Relaxed point defects in Ge2Li4CdTe2Se5 (Cc)

Each is one defect in a periodic cell, named by the atoms that it adds and removes. Nearby atoms may have rearranged, and its site needn't be the most stable one. Unless it was free, the lattice is the bulk crystal's, which may come from another functional.

Se in place of one Ge atom (Cd4Ge7Li16Se21Te8, charge +2), relaxed in r2SCAN+rVV10:
56
Lattice="-9.2981 3.5997 0.0083 0.753 0 -10.7926 -9.2981 -10.7991 0.0083" pbc="T T T"
Se -14.51 -8.192 -10.516
Se -5.313 -4.62 -10.481
Ge -13.851 -5.982 -10.152
Ge -4.539 -2.45 -10.21
Te -10.608 -9.431 -9.933
Te -10.668 -2.395 -9.899
Cd -9.966 -5.174 -9.286
Cd -0.786 -1.259 -9.232
Te -6.593 -8.332 -9.081
Te -6.406 -1.035 -8.975
Se -12.328 -5.764 -8.32
Li -5.933 -5.672 -8.297
Se -3.092 -2.201 -8.332
Li -5.902 1.764 -8.323
Li -11.617 -8.12 -7.611
Li -11.621 -0.911 -7.551
Se -8.138 -4.872 -7.4
Se -8.165 2.321 -7.405
Li -16.84 -6.126 -6.742
Li -7.525 -2.535 -6.741
Se -13.445 -2.335 -6.592
Se -4.175 1.178 -6.624
Se -9.461 -1.013 -6.165
Se -9.491 -8.22 -6.145
Li -13.148 -4.792 -6.13
Li -3.838 -1.246 -6.077
Ge -8.886 -6.039 -5.494
Ge -8.873 1.173 -5.475
Se -14.944 -6.216 -5.12
Se -5.686 -2.579 -5.076
Ge -14.237 -8.404 -4.767
Ge -4.993 -4.785 -4.767
Te -10.955 -4.981 -4.425
Te -1.622 -1.319 -4.418
Cd -10.58 -2.251 -4.148
Cd -10.352 -9.378 -3.938
Te -6.986 -6.102 -3.689
Te -6.964 1.086 -3.687
Se -12.681 -8.583 -2.984
Se -12.725 -1.346 -2.969
Li -15.547 -5.176 -2.924
Li -6.369 -1.578 -2.906
Li -2.737 -2.687 -2.262
Li -11.949 -6.317 -2.142
Se -8.489 -9.534 -2.026
Se -8.712 -2.293 -2.011
Li -7.917 -4.686 -1.375
Li -7.84 2.531 -1.385
Se -4.541 -1.278 -1.258
Se -13.758 -4.845 -1.2
Li -13.661 -2.37 -0.914
Li -4.225 1.198 -0.855
Se -9.826 -6.209 -0.72
Se -9.938 1.037 -0.662
Ge -9.223 -8.406 -0.105
Se -9.318 -1.169 -0.015

Se in place of one Ge atom (Cd4Ge7Li16Se21Te8, charge +1, atomic moments summing to 0.6 μB), loosely relaxed in r2SCAN+rVV10:
56
Lattice="-9.2981 3.5997 0.0083 0.753 0 -10.7926 -9.2981 -10.7991 0.0083" pbc="T T T"
Se -14.534 -8.207 -10.523
Se -5.316 -4.584 -10.487
Ge -13.858 -6 -10.174
Ge -4.543 -2.412 -10.126
Te -10.609 -9.44 -9.898
Te -10.7 -2.339 -9.892
Cd -9.994 -5.073 -9.304
Cd -0.753 -1.29 -9.242
Te -6.591 -8.33 -9.085
Te -6.393 -1.041 -8.869
Se -12.33 -5.811 -8.345
Li -5.928 -5.659 -8.322
Se -3.003 -2.268 -8.314
Li -5.882 1.712 -8.316
Li -11.588 -8.123 -7.586
Li -11.586 -0.947 -7.545
Se -8.14 -4.89 -7.404
Se -8.138 2.318 -7.396
Li -16.822 -6.13 -6.747
Li -7.512 -2.552 -6.738
Se -13.456 -2.338 -6.597
Se -4.143 1.239 -6.613
Li -13.164 -4.807 -6.182
Li -3.855 -1.225 -6.166
Se -9.473 -8.242 -6.122
Se -9.449 -1.029 -6.144
Ge -8.895 -6.046 -5.494
Ge -8.877 1.167 -5.475
Se -14.945 -6.202 -5.107
Se -5.663 -2.579 -5.073
Ge -14.228 -8.392 -4.754
Ge -4.983 -4.787 -4.76
Te -10.991 -4.995 -4.48
Te -1.656 -1.344 -4.471
Cd -10.555 -2.266 -4.109
Cd -10.394 -9.427 -3.945
Te -6.992 -6.097 -3.685
Te -6.96 1.096 -3.685
Se -12.681 -8.56 -2.96
Se -12.723 -1.351 -2.959
Li -15.586 -5.185 -2.924
Li -6.355 -1.58 -2.899
Li -11.947 -6.287 -2.159
Li -2.752 -2.658 -2.248
Se -8.676 -2.325 -2.111
Se -8.525 -9.532 -2.022
Li -7.92 -4.661 -1.38
Li -7.878 2.519 -1.382
Se -13.796 -4.852 -1.228
Se -4.564 -1.261 -1.21
Li -13.636 -2.372 -0.861
Li -4.215 1.202 -0.836
Se -9.833 -6.188 -0.711
Se -9.956 1.069 -0.699
Ge -9.246 -8.392 -0.098
Se -9.303 -1.168 -0.073

Te in place of one Li atom (Cd4Ge8Li15Se20Te9, charge +1), loosely relaxed in r2SCAN+rVV10:
56
Lattice="-9.2981 3.5997 0.0083 0.753 0 -10.7926 -9.2981 -10.7991 0.0083" pbc="T T T"
Se -5.184 -4.633 -10.612
Se -14.532 -8.19 -10.494
Ge -4.53 -2.422 -10.203
Ge -13.869 -5.986 -10.099
Te -10.631 -2.261 -9.909
Te -10.659 -9.427 -9.755
Cd -10.11 -4.964 -9.275
Cd -0.739 -1.33 -9.321
Te -6.648 -8.31 -9.109
Te -6.578 -1.167 -9.128
Li -5.902 -5.632 -8.454
Se -3.039 -2.205 -8.356
Li -5.882 1.497 -8.366
Se -12.442 -5.704 -8.185
Li -11.202 -0.761 -7.71
Li -11.584 -8.017 -7.47
Se -8.103 -4.929 -7.506
Se -8.107 2.175 -7.452
Li -16.891 -6.244 -6.902
Li -7.465 -2.599 -6.844
Se -13.295 -1.814 -6.771
Se -4.133 1.28 -6.599
Li -3.888 -1.182 -6.222
Se -9.409 -8.271 -6.142
Se -9.359 -1.118 -6.081
Te -14.064 -4.305 -5.762
Ge -8.828 -6.055 -5.557
Ge -8.843 1.102 -5.491
Se -5.74 -2.434 -5.022
Se -15.415 -6.535 -4.841
Ge -4.772 -4.497 -4.771
Te -11.032 -5.007 -4.717
Ge -14.249 -8.593 -4.645
Te -1.653 -1.387 -4.573
Te -6.58 -6.403 -4.09
Cd -10.411 -9.481 -4.024
Cd -10.435 -2.339 -4
Te -7.012 0.984 -3.591
Se -12.582 -1.213 -2.969
Se -12.642 -8.57 -2.927
Li -6.363 -1.627 -2.778
Li -15.649 -5.485 -2.592
Li -11.97 -6.219 -2.29
Li -2.56 -2.532 -2.19
Se -8.674 -9.554 -1.98
Se -8.609 -2.385 -2.023
Li -7.902 2.534 -1.314
Se -13.787 -4.864 -1.175
Se -4.493 -1.232 -1.238
Li -8.061 -4.605 -1.035
Li -13.479 -2.388 -0.924
Li -4.18 1.225 -0.767
Se -9.951 -6.175 -0.699
Se -9.822 1.034 -0.67
Ge -9.359 -8.378 -0.069
Ge -9.285 -1.193 -0.101

Te in place of one Li atom (Cd4Ge8Li15Se20Te9, charge +3), loosely relaxed in r2SCAN+rVV10:
56
Lattice="-9.2981 3.5997 0.0083 0.753 0 -10.7926 -9.2981 -10.7991 0.0083" pbc="T T T"
Se -5.506 -4.512 -10.709
Ge -8.628 -0.985 -10.726
Se -14.512 -8.174 -10.511
Ge -4.694 -2.254 -10.263
Ge -13.778 -6.017 -10.041
Te -10.677 -2.277 -9.953
Te -10.618 -9.34 -9.944
Cd -0.934 -1.294 -9.257
Cd -10.075 -4.864 -9.091
Te -15.821 -4.726 -9.012
Te -6.644 -1.027 -9.05
Li -5.868 -5.641 -8.385
Se -3.208 -2.343 -8.413
Li -5.996 1.688 -8.353
Se -12.298 -5.857 -8.174
Li -11.604 -8.181 -7.569
Li -11.563 -0.964 -7.639
Se -8.24 2.403 -7.47
Se -8.068 -4.92 -7.391
Li -7.516 -2.557 -6.78
Li -16.794 -6.131 -6.686
Se -4.207 1.233 -6.695
Se -13.396 -2.376 -6.606
Li -3.996 -1.24 -6.236
Se -9.424 -0.99 -6.246
Se -9.507 -8.285 -6.115
Li -13.115 -4.796 -6.005
Ge -8.917 1.226 -5.558
Ge -8.722 -6.179 -5.53
Se -14.929 -6.192 -5.011
Se -5.751 -2.676 -5.047
Ge -14.247 -8.437 -4.811
Ge -4.859 -4.79 -4.767
Te -1.755 -1.404 -4.563
Te -10.49 -4.891 -4.11
Cd -10.407 -1.986 -4.085
Cd -10.446 -9.541 -3.964
Te -6.703 -6.539 -3.858
Te -7.034 1.159 -3.722
Se -12.703 -8.598 -3.013
Li -6.218 -1.418 -2.992
Se -12.657 -1.372 -2.938
Li -15.365 -5.799 -2.61
Li -2.658 -2.645 -2.211
Se -8.5 -9.502 -2.07
Li -12.027 -6.387 -2.142
Se -8.55 -1.888 -2.028
Te -8.27 -4.66 -1.889
Se -4.503 -1.193 -1.272
Li -7.919 2.536 -1.33
Se -13.691 -4.852 -1.078
Li -13.642 -2.362 -0.852
Li -4.241 1.261 -0.876
Se -9.946 1.17 -0.63
Se -9.975 -6.326 -0.482
Ge -9.12 -8.577 -0.034

Te in place of one Li atom (Cd4Ge8Li15Se20Te9, charge -1), relaxed in r2SCAN+rVV10:
56
Lattice="-9.2981 3.5997 0.0083 0.753 0 -10.7926 -9.2981 -10.7991 0.0083" pbc="T T T"
Se -14.503 -8.234 -10.567
Se -5.208 -4.683 -10.507
Ge -13.773 -6.023 -10.24
Ge -4.548 -2.466 -10.17
Te -10.625 -2.251 -9.887
Te -10.581 -9.446 -9.804
Cd -10.029 -4.986 -9.342
Cd -0.671 -1.336 -9.292
Te -15.865 -4.77 -9.132
Te -6.588 -1.167 -9.121
Se -12.336 -5.749 -8.39
Se -2.975 -2.269 -8.384
Li -5.867 1.523 -8.401
Li -5.956 -5.706 -8.339
Li -11.442 -0.927 -7.604
Li -11.468 -7.968 -7.482
Se -8.119 -4.864 -7.457
Se -8.075 2.196 -7.392
Li -16.692 -6.182 -6.774
Li -7.434 -2.55 -6.749
Se -13.47 -2.081 -6.588
Se -4.099 1.355 -6.634
Li -3.663 -1.087 -6.296
Se -9.289 -8.219 -6.112
Se -9.446 -1.159 -6.074
Te -14.418 -4.593 -5.563
Ge -8.925 -5.931 -5.477
Ge -8.815 1.034 -5.466
Se -5.502 -2.3 -5.142
Te -11.297 -5.088 -4.887
Ge -4.913 -4.512 -4.723
Ge -14.245 -8.685 -4.603
Se -15.593 -6.753 -4.539
Te -1.565 -1.365 -4.515
Cd -10.261 -9.45 -4.008
Cd -10.612 -2.503 -4.036
Te -7.073 -5.54 -3.605
Te -6.969 0.756 -3.599
Li -15.666 -4.627 -2.956
Se -12.577 -8.691 -2.925
Li -6.395 -1.89 -2.876
Se -12.627 -1.203 -2.95
Li -11.969 -6.267 -2.384
Li -2.546 -2.558 -2.165
Se -8.464 -9.447 -2.031
Se -8.706 -2.389 -2.029
Li -7.778 2.561 -1.498
Se -13.794 -4.876 -1.344
Se -4.569 -1.318 -1.261
Li -8 -4.603 -1.127
Li -13.479 -2.417 -0.91
Se -9.911 -6.183 -0.767
Li -4.148 1.14 -0.771
Se -9.769 1.091 -0.668
Ge -9.268 -8.37 -0.109
Ge -9.307 -1.163 -0.116

Te in place of one Li atom (Cd4Ge8Li15Se20Te9, charge -3), relaxed in r2SCAN+rVV10:
56
Lattice="-9.2981 3.5997 0.0083 0.753 0 -10.7926 -9.2981 -10.7991 0.0083" pbc="T T T"
Se -14.632 -8.25 -10.554
Se -4.611 -4.407 -10.29
Ge -13.966 -6.042 -10.19
Te -10.603 -2.201 -10.022
Ge -4.309 -2.067 -9.878
Te -10.671 -9.631 -9.752
Cd -10.111 -4.812 -9.345
Cd -9.67 2.134 -9.234
Te -6.721 -8.349 -9.139
Te -6.303 -1.07 -8.615
Li -6.011 -5.652 -8.545
Se -12.418 -5.865 -8.392
Li -5.75 1.558 -8.272
Se -2.689 -2.062 -8.14
Li -11.624 -0.914 -7.802
Li -11.483 -8.063 -7.598
Se -8.19 -4.951 -7.461
Se -7.927 2.395 -7.26
Li -16.762 -6.042 -6.678
Li -7.465 -2.613 -6.678
Se -13.492 -2.305 -6.738
Se -9.436 -0.945 -6.479
Se -3.992 1.457 -6.521
Li -4.203 -1.079 -6.379
Li -13.228 -4.758 -6.318
Se -9.466 -8.283 -6.057
Ge -8.877 -6.054 -5.492
Ge -8.823 1.116 -5.467
Se -14.925 -6.033 -5.01
Se -5.639 -2.611 -4.929
Ge -4.969 -4.83 -4.824
Ge -14.355 -8.316 -4.704
Te -11.05 -4.987 -4.626
Te -1.706 -1.452 -4.566
Cd -10.481 -2.249 -4.366
Cd -10.574 -9.529 -3.98
Te -6.886 0.847 -3.695
Te -7.04 -5.977 -3.63
Se -12.665 -1.405 -3.073
Se -12.744 -8.488 -2.916
Li -15.854 -5.037 -2.931
Se -8.602 -1.584 -2.75
Li -12.21 -6.162 -2.395
Li -6.468 -2.834 -2.433
Li -2.644 -2.64 -2.099
Se -8.691 -9.549 -2.027
Li -7.984 2.442 -1.473
Se -14.025 -4.855 -1.279
Se -4.681 -1.225 -1.24
Li -13.377 -2.475 -0.936
Li -4.214 1.201 -0.815
Se -10.321 -6.317 -0.73
Se -9.849 1.036 -0.671
Ge -8.955 -1.32 -0.271
Te -7.849 -4.75 -0.23
Ge -9.494 -8.434 -0.103

Te in place of one Li atom (Cd4Ge8Li15Se20Te9, charge +2, atomic moments summing to 0.6 μB), loosely relaxed in r2SCAN+rVV10:
56
Lattice="-9.2981 3.5997 0.0083 0.753 0 -10.7926 -9.2981 -10.7991 0.0083" pbc="T T T"
Se -5.561 -4.47 -10.679
Se -14.508 -8.189 -10.519
Ge -4.687 -2.275 -10.229
Te -10.604 -2.367 -10.082
Ge -13.813 -6.019 -10.038
Te -10.657 -9.457 -9.858
Cd -10.044 -4.983 -9.164
Cd -0.926 -1.339 -9.164
Te -6.645 -0.991 -9.074
Te -15.866 -4.761 -9.002
Li -5.895 -5.65 -8.378
Se -3.207 -2.4 -8.378
Li -5.973 1.688 -8.349
Se -12.303 -5.863 -8.195
Li -11.504 -1.031 -7.757
Li -11.596 -8.177 -7.564
Se -8.105 -4.919 -7.377
Se -8.196 2.432 -7.422
Li -7.511 -2.558 -6.824
Se -13.347 -2.36 -6.663
Se -4.182 1.217 -6.688
Li -16.813 -6.077 -6.633
Se -9.407 -0.974 -6.281
Li -3.955 -1.259 -6.228
Se -9.535 -8.235 -6.07
Li -13.132 -4.769 -6.052
Ge -8.725 -6.128 -5.462
Ge -8.875 1.219 -5.538
Se -5.734 -2.681 -5.109
Se -14.897 -6.187 -5.007
Ge -14.216 -8.421 -4.816
Ge -4.891 -4.825 -4.815
Te -1.72 -1.409 -4.544
Te -10.54 -4.836 -4.073
Cd -10.445 -1.949 -4.132
Cd -10.424 -9.538 -3.932
Te -6.709 -6.501 -3.853
Te -6.97 1.142 -3.725
Se -12.682 -8.579 -3.003
Li -6.098 -1.464 -3.027
Se -12.688 -1.367 -2.966
Li -15.404 -5.8 -2.617
Li -2.65 -2.66 -2.195
Se -8.474 -1.69 -2.17
Li -12.018 -6.36 -2.09
Se -8.519 -9.579 -2.026
Te -8.496 -4.395 -1.764
Li -7.926 2.482 -1.322
Se -4.479 -1.203 -1.234
Se -13.745 -4.845 -1.077
Li -13.714 -2.336 -0.868
Li -4.201 1.256 -0.859
Se -9.973 1.193 -0.58
Se -9.963 -6.422 -0.497
Ge -9.196 -8.632 -0.003
Ge -9.344 -0.987 -0.026

Te in place of one Li atom (Cd4Ge8Li15Se20Te9, charge -2, atomic moments summing to 0.6 μB), loosely relaxed in r2SCAN+rVV10:
56
Lattice="-9.2981 3.5997 0.0083 0.753 0 -10.7926 -9.2981 -10.7991 0.0083" pbc="T T T"
Se -14.614 -8.261 -10.571
Se -4.553 -4.456 -10.299
Ge -13.966 -6.051 -10.197
Ge -4.321 -2.116 -9.97
Te -10.657 -2.264 -9.928
Te -10.706 -9.54 -9.793
Cd -10.125 -4.898 -9.364
Cd -9.787 2.269 -9.158
Te -6.725 -8.404 -9.122
Te -6.453 -1.134 -8.919
Li -5.964 -5.726 -8.545
Se -12.423 -5.87 -8.391
Li -5.821 1.496 -8.35
Se -2.825 -1.996 -8.132
Li -11.623 -0.851 -7.7
Li -11.54 -8.078 -7.563
Se -8.15 -4.985 -7.547
Se -7.945 2.357 -7.283
Li -7.479 -2.629 -6.785
Li -16.802 -6.07 -6.671
Se -13.496 -2.279 -6.724
Se -4.077 1.365 -6.596
Li -13.203 -4.733 -6.294
Se -9.448 -1.015 -6.338
Se -9.475 -8.238 -6.088
Li -4.02 -1.107 -6.097
Ge -8.867 -6.004 -5.535
Ge -8.809 1.096 -5.476
Se -14.931 -6.049 -5.047
Se -5.717 -2.596 -4.96
Ge -14.339 -8.322 -4.765
Ge -4.986 -4.81 -4.824
Te -11.008 -4.906 -4.616
Te -1.636 -1.412 -4.519
Cd -10.407 -2.227 -4.155
Cd -10.511 -9.48 -3.999
Te -6.881 0.914 -3.7
Te -7.063 -5.942 -3.646
Se -12.658 -1.305 -3.067
Se -12.722 -8.504 -2.989
Li -15.839 -5.03 -2.947
Se -8.481 -1.605 -2.522
Li -12.201 -6.177 -2.442
Li -6.366 -2.93 -2.401
Li -2.624 -2.599 -2.128
Se -8.677 -9.576 -2.027
Li -7.968 2.439 -1.455
Se -14.001 -4.881 -1.283
Se -4.64 -1.232 -1.289
Li -13.346 -2.497 -0.999
Li -4.21 1.22 -0.882
Se -10.267 -6.31 -0.782
Se -9.897 1.105 -0.571
Te -7.801 -4.807 -0.217
Ge -9.176 -1.212 -0.213
Ge -9.458 -8.433 -0.118

Te in place of one Cd atom (Cd3Ge8Li16Se20Te9, charge +2), loosely relaxed in r2SCAN+rVV10:
56
Lattice="-9.2981 3.5997 0.0083 0.753 0 -10.7926 -9.2981 -10.7991 0.0083" pbc="T T T"
Se -14.687 -8.198 -10.575
Se -5.21 -4.626 -10.497
Ge -14.041 -5.992 -10.295
Ge -4.499 -2.428 -10.144
Te -10.673 -9.374 -9.872
Te -10.505 -2.548 -9.84
Te -9.973 -5.23 -9.193
Cd -0.777 -1.288 -9.234
Te -6.683 -8.259 -9.142
Te -6.512 -1.094 -9.069
Se -12.52 -5.772 -8.387
Li -5.916 -5.594 -8.329
Se -2.998 -2.33 -8.305
Li -5.927 1.64 -8.346
Li -11.66 -8.082 -7.532
Li -11.625 -0.986 -7.44
Se -8.14 2.35 -7.422
Se -8.026 -4.697 -7.224
Li -16.839 -6.109 -6.771
Li -7.416 -2.32 -6.663
Se -4.169 1.225 -6.652
Se -13.508 -2.355 -6.574
Se -9.459 -8.134 -6.192
Li -3.84 -1.239 -6.188
Li -13.121 -4.75 -6.066
Se -9.461 -1.006 -6.128
Ge -8.89 1.203 -5.508
Ge -8.846 -6.008 -5.392
Se -14.923 -6.2 -5.185
Se -5.602 -2.605 -5.002
Ge -14.267 -8.407 -4.795
Ge -4.93 -4.81 -4.695
Te -1.665 -1.327 -4.49
Te -10.923 -4.889 -4.447
Cd -10.463 -9.402 -4.075
Cd -10.36 -2.17 -3.946
Te -6.999 1.133 -3.696
Te -6.931 -6.164 -3.626
Se -12.718 -8.575 -2.998
Li -15.654 -5.293 -2.99
Li -6.227 -1.492 -2.869
Se -12.653 -1.399 -2.914
Li -12.073 -6.275 -2.298
Li -2.697 -2.684 -2.262
Se -8.635 -9.512 -2.075
Se -8.465 -2.311 -2.035
Li -7.78 -4.635 -1.412
Li -8.142 2.462 -1.384
Se -13.881 -4.862 -1.293
Se -4.44 -1.246 -1.171
Se -9.875 -6.127 -0.848
Li -13.545 -2.443 -0.818
Li -4.283 1.249 -0.84
Se -10.059 0.834 -0.548
Ge -9.332 -8.394 -0.15
Ge -9.116 -1.26 -0.067

Te in place of one Cd atom (Cd3Ge8Li16Se20Te9, charge +1, atomic moments summing to 0.6 μB), relaxed in r2SCAN+rVV10:
56
Lattice="-9.2981 3.5997 0.0083 0.753 0 -10.7926 -9.2981 -10.7991 0.0083" pbc="T T T"
Se -14.619 -8.2 -10.548
Se -5.255 -4.62 -10.502
Ge -13.986 -5.987 -10.254
Ge -4.565 -2.413 -10.151
Te -10.663 -9.436 -9.889
Te -10.58 -2.335 -9.806
Cd -0.793 -1.34 -9.305
Te -6.679 -8.296 -9.139
Te -9.883 -5.512 -9.15
Te -6.573 -1.079 -9.073
Se -12.484 -5.81 -8.361
Li -5.91 -5.603 -8.321
Se -3.039 -2.289 -8.328
Li -5.93 1.611 -8.342
Li -11.598 -8.097 -7.57
Li -11.585 -0.959 -7.514
Se -8.167 2.328 -7.44
Se -8.052 -4.738 -7.235
Li -16.84 -6.134 -6.782
Li -7.453 -2.34 -6.702
Se -4.142 1.255 -6.652
Se -13.478 -2.325 -6.574
Li -3.88 -1.22 -6.209
Se -9.449 -8.172 -6.139
Li -13.108 -4.742 -6.106
Se -9.473 -1.012 -6.089
Ge -8.902 1.201 -5.507
Ge -8.835 -6.024 -5.382
Se -14.926 -6.175 -5.18
Se -5.636 -2.59 -5.021
Ge -14.25 -8.379 -4.804
Ge -4.93 -4.787 -4.703
Te -10.928 -4.898 -4.454
Te -1.702 -1.345 -4.51
Cd -10.471 -9.436 -4.039
Cd -10.371 -2.182 -3.905
Te -6.974 1.125 -3.725
Te -6.931 -6.134 -3.604
Se -12.711 -8.532 -2.992
Li -15.644 -5.254 -2.984
Li -6.309 -1.531 -2.873
Se -12.666 -1.355 -2.914
Li -12.065 -6.228 -2.275
Li -2.674 -2.648 -2.204
Se -8.591 -9.596 -2.098
Se -8.534 -2.284 -1.973
Li -7.857 -4.616 -1.374
Li -7.969 2.456 -1.408
Se -13.885 -4.825 -1.268
Se -4.511 -1.255 -1.2
Li -4.262 1.228 -0.856
Se -9.858 -6.235 -0.839
Li -13.486 -2.389 -0.767
Se -9.92 1.011 -0.653
Ge -9.307 -8.486 -0.174
Ge -9.274 -1.17 -0.04

Te in place of one Ge atom (Cd4Ge7Li16Se20Te9, charge +2), relaxed in r2SCAN+rVV10:
56
Lattice="-9.2981 3.5997 0.0083 0.753 0 -10.7926 -9.2981 -10.7991 0.0083" pbc="T T T"
Te -8.587 -1.138 -10.744
Se -14.515 -8.192 -10.534
Se -5.338 -4.604 -10.496
Ge -13.86 -5.979 -10.184
Ge -4.514 -2.457 -10.216
Te -10.634 -9.342 -9.904
Te -10.768 -2.479 -9.79
Cd -9.948 -5.253 -9.248
Cd -0.824 -1.156 -9.186
Te -6.594 -8.33 -9.089
Te -6.334 -1.011 -8.932
Se -12.355 -5.735 -8.332
Li -5.9 -5.681 -8.3
Se -3.08 -2.223 -8.326
Li -5.852 1.818 -8.308
Li -11.627 -8.072 -7.557
Li -11.632 -0.92 -7.522
Se -8.109 -4.889 -7.395
Se -8.144 2.295 -7.43
Li -16.836 -6.152 -6.756
Li -7.5 -2.551 -6.725
Se -13.437 -2.349 -6.561
Se -4.154 1.186 -6.622
Se -9.473 -8.233 -6.15
Se -9.443 -1.024 -6.195
Li -13.164 -4.812 -6.113
Li -3.857 -1.253 -6.083
Ge -8.863 -6.057 -5.493
Ge -8.87 1.163 -5.495
Se -14.955 -6.242 -5.125
Se -5.683 -2.598 -5.05
Ge -14.236 -8.424 -4.761
Ge -4.989 -4.801 -4.736
Te -1.624 -1.327 -4.476
Te -10.95 -5.015 -4.444
Cd -10.606 -2.278 -4.217
Cd -10.369 -9.397 -3.963
Te -6.978 -6.146 -3.671
Te -6.973 1.075 -3.697
Se -12.678 -8.592 -2.983
Se -12.702 -1.355 -2.953
Li -15.561 -5.221 -2.931
Li -6.358 -1.578 -2.901
Li -2.732 -2.66 -2.311
Li -11.95 -6.325 -2.142
Se -8.699 -2.295 -2.083
Se -8.521 -9.524 -2.036
Li -7.913 -4.671 -1.425
Li -7.841 2.554 -1.41
Se -4.529 -1.27 -1.257
Se -13.771 -4.847 -1.233
Li -13.664 -2.375 -0.892
Li -4.215 1.202 -0.85
Se -9.819 -6.182 -0.725
Se -9.986 1.184 -0.66
Ge -9.229 -8.385 -0.114

Li in place of one Se atom (Cd4Ge8Li17Se19Te8, charge +1), relaxed in r2SCAN+rVV10:
56
Lattice="-9.2981 3.5997 0.0083 0.753 0 -10.7926 -9.2981 -10.7991 0.0083" pbc="T T T"
Ge -8.574 -1.122 -10.748
Se -14.603 -8.099 -10.54
Ge -4.554 -2.875 -10.365
Ge -13.897 -5.932 -10.091
Te -10.682 -9.431 -9.851
Te -10.753 -2.183 -9.797
Cd -0.852 -1.356 -9.251
Te -6.626 -8.161 -9.097
Cd -10.141 -4.871 -9.101
Te -6.553 -1.336 -9.149
Se -3.178 -2.188 -8.405
Li -5.997 1.462 -8.413
Se -12.42 -5.81 -8.234
Li -6.015 -5.526 -8.207
Li -11.664 -8.134 -7.559
Li -11.652 -0.733 -7.468
Se -8.165 2.391 -7.44
Se -8.223 -4.774 -7.282
Li -16.864 -6.054 -6.748
Li -7.502 -2.425 -6.723
Se -13.471 -2.242 -6.555
Se -4.249 1.283 -6.621
Li -3.921 -1.19 -6.222
Se -9.46 -0.916 -6.188
Se -9.552 -8.173 -6.073
Li -13.256 -4.727 -6.109
Ge -8.911 1.294 -5.5
Ge -8.956 -6.004 -5.402
Se -15.02 -6.153 -5.05
Se -5.7 -2.532 -5
Ge -14.32 -8.366 -4.756
Ge -5.014 -4.722 -4.699
Te -1.737 -1.316 -4.496
Te -11.033 -4.858 -4.379
Cd -10.49 -2.056 -4.118
Cd -10.521 -9.421 -3.932
Te -6.976 -6.157 -3.663
Te -7.059 1.174 -3.653
Se -12.787 -8.539 -2.938
Se -12.746 -1.333 -2.866
Li -15.596 -5.248 -2.826
Li -6.478 -1.541 -2.837
Li -2.662 -2.581 -2.163
Li -12.086 -6.318 -2.108
Se -8.628 -9.354 -2.007
Se -8.814 -2.331 -1.959
Li -8.21 -4.724 -1.645
Li -11.324 -3.511 -1.52
Li -8.008 2.657 -1.356
Se -4.602 -1.323 -1.242
Se -13.842 -4.667 -1.133
Li -4.307 1.136 -0.815
Li -13.812 -2.081 -0.622
Se -9.879 1.067 -0.611
Se -9.986 -6.052 -0.53
Ge -9.37 -8.314 -0.04

Li in place of one Se atom (Cd4Ge8Li17Se19Te8, charge +3), relaxed in r2SCAN+rVV10:
56
Lattice="-9.2981 3.5997 0.0083 0.753 0 -10.7926 -9.2981 -10.7991 0.0083" pbc="T T T"
Se -14.696 -8.293 -10.529
Li -12.775 -3.055 -10.333
Ge -13.941 -6.119 -10.239
Ge -4.414 -2.305 -10.163
Te -10.615 -9.574 -9.957
Cd -10.284 -5.146 -9.847
Te -10.263 -2.425 -9.44
Cd -9.889 2.134 -9.26
Te -6.641 -8.364 -9.187
Te -6.468 -1.075 -9.158
Li -5.898 -5.663 -8.748
Se -12.366 -5.876 -8.447
Se -2.979 -2.09 -8.306
Li -5.877 1.614 -8.259
Li -11.716 -8.203 -7.706
Li -11.768 -0.766 -7.443
Se -8.111 2.299 -7.345
Se -7.99 -4.962 -7.22
Li -7.766 -2.378 -7.022
Li -16.809 -6.139 -6.763
Se -13.566 -2.334 -6.769
Se -4.134 1.171 -6.571
Se -9.552 -8.276 -6.328
Li -13.336 -4.831 -6.34
Li -3.967 -1.294 -6.096
Se -9.61 -0.942 -6.112
Ge -6.002 -4.839 -5.71
Ge -9.056 -6.184 -5.422
Ge -8.894 1.197 -5.411
Se -5.968 -2.578 -5.218
Se -14.96 -6.254 -5.087
Ge -14.265 -8.451 -4.747
Te -11.106 -4.89 -4.619
Te -1.746 -1.489 -4.367
Cd -10.591 -9.519 -4.301
Cd -9.754 -2.523 -4.112
Te -7.043 -6.243 -3.759
Te -6.958 0.991 -3.675
Se -12.67 -8.568 -2.963
Li -15.682 -5.406 -2.884
Li -6.234 -1.699 -2.889
Li -11.957 -6.261 -2.297
Se -8.739 -9.716 -2.14
Se -8.415 -2.501 -1.891
Li -1.873 -0.179 -1.696
Li -8.017 2.345 -1.427
Li -7.668 -4.827 -1.342
Se -4.338 -1.303 -1.326
Se -13.826 -4.887 -1.239
Li -3.22 -3.595 -1.237
Se -9.731 -6.284 -0.929
Li -4.352 1.223 -0.864
Se -10.055 0.8 -0.729
Ge -9.29 -8.498 -0.201
Se -5.53 -4.551 -0.032
Ge -9.195 -1.281 -0.047
